Relaxed structures: Fe(110) on ZnO(11−20) (wurtzite structure)

The metal film is strained to fit the substrate, and the learned potential PET-MAD placed it. DFT then relaxed the substrate's upper half and the film's two nearest planes, with the rest of the film rigid.

The substrate's slab alone (36 O and 36 Zn atoms), relaxed in r2SCAN+rVV10:
72
Lattice="-5.5862 5.1955 0 -5.5862 -10.391 0 0 0 26.6394" pbc="T T F"
O -7.411 -4.538 5.5
O -9.349 -1.941 5.501
O -3.763 -1.941 5.501
O -7.411 0.658 5.5
O -1.825 0.658 5.5
O -3.763 3.254 5.501
Zn -7.66 -7.906 5.732
Zn -9.097 -5.309 5.737
Zn -3.511 -5.309 5.737
Zn -7.66 -2.711 5.732
Zn -2.074 -2.711 5.732
Zn -3.511 -0.113 5.737
Zn -4.68 -7.77 7.082
O -6.534 -7.146 7.118
Zn -6.493 -5.173 7.081
O -10.225 -4.547 7.119
O -4.639 -4.547 7.119
Zn -4.68 -2.575 7.082
O -6.534 -1.95 7.118
Zn -6.493 0.022 7.081
Zn -0.907 0.022 7.081
O -4.639 0.648 7.119
Zn -4.68 2.621 7.082
O -6.534 3.245 7.118
Zn -7.448 -7.795 8.748
Zn -9.31 -5.197 8.748
Zn -3.724 -5.197 8.748
O -7.448 -4.571 8.748
Zn -7.448 -2.6 8.748
Zn -1.862 -2.6 8.748
O -9.31 -1.973 8.748
O -3.724 -1.973 8.748
Zn -3.724 -0.002 8.748
O -7.448 0.624 8.748
O -1.862 0.624 8.748
O -3.724 3.222 8.748
Zn -4.667 -7.802 10.335
Zn -6.505 -5.205 10.335
Zn -4.667 -2.607 10.335
Zn -6.505 -0.009 10.335
Zn -0.919 -0.009 10.335
Zn -4.667 2.589 10.335
O -6.532 -7.178 10.367
O -10.225 -4.58 10.368
O -4.639 -4.58 10.368
O -6.532 -1.983 10.367
O -4.639 0.615 10.368
O -6.532 3.213 10.367
Zn -7.483 -7.798 12.016
Zn -9.274 -5.201 12.016
Zn -3.688 -5.201 12.016
O -7.423 -4.571 11.972
Zn -7.483 -2.603 12.016
Zn -1.897 -2.603 12.016
O -9.333 -1.974 11.971
O -3.747 -1.974 11.971
Zn -3.688 -0.005 12.016
O -7.423 0.624 11.972
O -1.837 0.624 11.972
O -3.747 3.222 11.971
Zn -4.866 -7.937 13.357
Zn -6.303 -5.339 13.357
Zn -4.866 -2.741 13.357
Zn -6.303 -0.143 13.357
Zn -0.717 -0.143 13.357
Zn -4.866 2.454 13.357
O -6.556 -7.165 13.592
O -10.199 -4.567 13.593
O -4.613 -4.567 13.593
O -6.556 -1.969 13.592
O -4.613 0.628 13.593
O -6.556 3.226 13.592

The strained film alone (60 Fe atoms), relaxed in r2SCAN+rVV10:
60
Lattice="-5.5862 5.1955 0 -5.5862 -10.391 0 0 0 26.6394" pbc="T T F"
Fe -6.667 -8.391 15.934
Fe -4.432 -7.352 15.934
Fe -7.039 -5.966 15.934
Fe -4.805 -4.927 15.934
Fe -9.646 -4.581 15.934
Fe -2.57 -3.888 15.934
Fe -7.412 -3.542 15.934
Fe -5.177 -2.503 15.934
Fe -2.943 -1.463 15.934
Fe -7.784 -1.117 15.934
Fe -0.708 -0.424 15.934
Fe -5.55 -0.078 15.934
Fe -3.315 0.961 15.934
Fe -5.922 2.347 15.934
Fe -3.688 3.386 15.934
Fe -5.358 -9.072 17.897
Fe -7.965 -7.686 17.897
Fe -5.73 -6.647 17.897
Fe -3.496 -5.608 17.897
Fe -8.337 -5.262 17.897
Fe -6.103 -4.223 17.897
Fe -3.868 -3.184 17.897
Fe -8.71 -2.837 17.897
Fe -1.634 -2.145 17.897
Fe -6.475 -1.798 17.897
Fe -4.241 -0.759 17.897
Fe -2.006 0.28 17.897
Fe -6.847 0.626 17.897
Fe -4.613 1.665 17.897
Fe -4.985 4.09 17.897
Fe -6.653 -8.364 19.908
Fe -4.419 -7.324 19.908
Fe -7.025 -5.939 19.908
Fe -4.791 -4.9 19.908
Fe -9.632 -4.553 19.908
Fe -2.557 -3.861 19.908
Fe -7.398 -3.514 19.908
Fe -5.163 -2.475 19.908
Fe -2.929 -1.436 19.908
Fe -7.77 -1.09 19.908
Fe -0.695 -0.397 19.908
Fe -5.536 -0.051 19.908
Fe -3.301 0.988 19.908
Fe -5.908 2.374 19.908
Fe -3.674 3.413 19.908
Fe -5.35 -9.056 21.926
Fe -7.957 -7.671 21.926
Fe -5.722 -6.632 21.926
Fe -3.488 -5.593 21.926
Fe -8.329 -5.246 21.926
Fe -6.094 -4.207 21.926
Fe -3.86 -3.168 21.926
Fe -8.701 -2.822 21.926
Fe -1.626 -2.129 21.926
Fe -6.467 -1.783 21.926
Fe -4.232 -0.743 21.926
Fe -1.998 0.296 21.926
Fe -6.839 0.642 21.926
Fe -4.605 1.681 21.926
Fe -4.977 4.106 21.926
